Relaxed structures: Pt(001) on LaInO3(010) (orthorhombic perovskite structure)

The metal film is strained to fit the substrate, and the learned potential PET-MAD placed it. DFT then relaxed the substrate's upper half and the film's two nearest planes, with the rest of the film rigid.

The interface (8 In, 8 La, 24 O and 36 Pt atoms), relaxed in r2SCAN+rVV10:
76
Lattice="5.7177 5.9343 0 -5.7177 5.9343 0 0 0 27.1991" pbc="T T F"
O -0.464 2.926 5.5
O -0.464 8.86 5.5
In -2.183 3.73 5.789
In 3.535 3.73 5.789
O -3.679 4.928 6.156
O 2.039 4.928 6.156
La 0.484 3.444 7.538
La 0.484 9.379 7.538
O -2.597 2.696 7.614
O -2.597 8.63 7.614
O -0.682 5.474 7.747
O 5.035 5.474 7.747
La -2.805 6.284 7.884
La 2.913 6.284 7.884
O 1.119 1.79 9.297
O -3.978 4.758 9.297
O 1.74 4.758 9.297
O 1.119 7.725 9.297
In -2.866 2.976 9.827
In -5.696 5.926 9.761
In 0.018 5.929 9.755
In -2.864 8.893 9.839
O -1.739 7.092 10.28
O 3.986 7.105 10.254
O -1.178 4.217 10.388
O -1.151 10.11 10.386
La -0.108 2.678 11.788
O 2.082 3.321 11.814
O 0.795 6.175 11.833
La -0.015 8.576 11.837
O 2.13 9.291 11.801
La -2.727 5.546 11.936
La 3.082 5.463 11.89
O -5 6.28 11.864
O -1.182 4.164 13.421
O -1.392 7.105 13.406
O 4.057 7.104 13.388
O -0.881 10.203 13.373
In 0.238 5.635 13.74
In 0.124 0.163 13.882
Pt -2.13 7.679 15.2
Pt 3.396 7.018 15.332
Pt 1.625 8.99 15.325
Pt -1.601 3.849 15.428
Pt -0.785 9.859 15.373
Pt -3.668 5.711 15.542
Pt 2.23 4.559 15.594
Pt 0.605 2.317 15.676
Pt 0.438 6.673 16.017
Pt -1.397 2.41 17.636
Pt 0.394 4.442 17.637
Pt -3.272 8.452 17.573
Pt -3.279 4.359 17.7
Pt 4.195 4.607 17.7
Pt -5.229 6.391 17.652
Pt -1.543 6.426 17.697
Pt 2.379 6.503 17.719
Pt 0.323 8.619 17.686
Pt 0.447 2.536 19.671
Pt -1.459 4.514 19.671
Pt 2.353 4.514 19.671
Pt -3.365 6.492 19.671
Pt 0.447 6.492 19.671
Pt 4.259 6.492 19.671
Pt -1.459 8.47 19.671
Pt 2.353 8.47 19.671
Pt 0.447 10.448 19.671
Pt 0.447 0.558 21.634
Pt -1.459 2.536 21.634
Pt 2.353 2.536 21.634
Pt -3.365 4.514 21.634
Pt 0.447 4.514 21.634
Pt 4.259 4.514 21.634
Pt -1.459 6.492 21.634
Pt 2.353 6.492 21.634
Pt 0.447 8.47 21.634

The substrate's slab alone (8 In, 8 La and 24 O atoms), relaxed in r2SCAN+rVV10:
40
Lattice="5.7177 5.9343 0 -5.7177 5.9343 0 0 0 27.1991" pbc="T T F"
O -0.464 2.926 5.5
O -0.464 8.86 5.5
In -2.183 3.73 5.789
In 3.535 3.73 5.789
O -3.679 4.928 6.156
O 2.039 4.928 6.156
La 0.484 3.444 7.538
La 0.484 9.379 7.538
O -2.597 2.696 7.614
O -2.597 8.63 7.614
O -0.682 5.474 7.747
O 5.035 5.474 7.747
La -2.805 6.284 7.884
La 2.913 6.284 7.884
O 1.119 1.79 9.297
O -3.978 4.758 9.297
O 1.74 4.758 9.297
O 1.119 7.725 9.297
In 2.85 2.963 9.846
In -5.693 5.931 9.759
In 0.024 5.932 9.757
In 2.848 8.898 9.844
O -1.736 7.088 10.232
O 3.983 7.089 10.231
O -1.156 4.202 10.378
O -1.157 10.139 10.387
O 2.127 3.341 11.812
O 2.125 9.273 11.809
La -0.101 2.661 11.866
La -2.688 5.507 11.866
La 3.025 5.515 11.863
O -4.907 6.232 11.923
O 0.81 6.227 11.919
La -0.103 8.588 11.871
O -1.542 7.09 13.343
O 4.164 7.084 13.346
O -0.932 4.042 13.538
O -0.902 9.958 13.569
In -0.107 5.794 13.74
In -0.108 11.726 13.74

The substrate's slab alone (8 In, 8 La and 24 O atoms), relaxed in r2SCAN+rVV10:
40
Lattice="5.7177 5.9343 0 -5.7177 5.9343 0 0 0 27.1991" pbc="T T F"
O -0.464 2.926 5.5
O -0.464 8.86 5.5
In -2.183 3.73 5.789
In 3.535 3.73 5.789
O -3.679 4.928 6.156
O 2.039 4.928 6.156
La 0.484 3.444 7.538
La 0.484 9.379 7.538
O -2.597 2.696 7.614
O -2.597 8.63 7.614
O -0.682 5.474 7.747
O 5.035 5.474 7.747
La -2.805 6.284 7.884
La 2.913 6.284 7.884
O 1.119 1.79 9.297
O -3.978 4.758 9.297
O 1.74 4.758 9.297
O 1.119 7.725 9.297
In 2.851 2.963 9.847
In -5.692 5.93 9.758
In 0.025 5.93 9.758
In 2.851 8.897 9.847
O -1.74 7.081 10.218
O 3.977 7.081 10.218
O -1.156 4.205 10.392
O -1.156 10.139 10.392
O 2.133 3.338 11.81
O 2.133 9.272 11.81
La -0.099 2.653 11.877
La -2.701 5.516 11.858
La 3.017 5.516 11.857
O -4.916 6.229 11.916
O 0.802 6.229 11.916
La -0.099 8.587 11.877
O -1.562 7.059 13.329
O 4.156 7.059 13.329
O -0.836 3.987 13.607
O -0.836 9.921 13.607
In -0.11 5.784 13.747
In -0.11 11.718 13.747

The strained film alone (36 Pt atoms), relaxed in r2SCAN+rVV10:
36
Lattice="5.7177 5.9343 0 -5.7177 5.9343 0 0 0 27.1991" pbc="T T F"
Pt -0.582 1.969 15.994
Pt -2.488 3.947 15.994
Pt 1.324 3.947 15.994
Pt -4.394 5.925 15.994
Pt -0.582 5.925 15.994
Pt 3.23 5.925 15.994
Pt -2.488 7.903 15.994
Pt 1.324 7.903 15.994
Pt -0.582 9.881 15.994
Pt 1.324 1.97 17.945
Pt -0.582 3.948 17.945
Pt 3.23 3.948 17.945
Pt -2.487 5.926 17.945
Pt 1.324 5.926 17.945
Pt 5.136 5.926 17.945
Pt -0.582 7.904 17.945
Pt 3.23 7.904 17.945
Pt 1.324 9.883 17.945
Pt -0.581 1.972 19.916
Pt -2.487 3.951 19.916
Pt 1.325 3.951 19.916
Pt -4.393 5.929 19.916
Pt -0.581 5.929 19.916
Pt 3.231 5.929 19.916
Pt -2.487 7.907 19.916
Pt 1.325 7.907 19.916
Pt -0.581 9.885 19.916
Pt 1.325 1.973 21.879
Pt -0.581 3.951 21.879
Pt 3.231 3.951 21.879
Pt -2.487 5.929 21.879
Pt 1.325 5.929 21.879
Pt 5.137 5.929 21.879
Pt -0.581 7.907 21.879
Pt 3.231 7.907 21.879
Pt 1.325 9.885 21.879
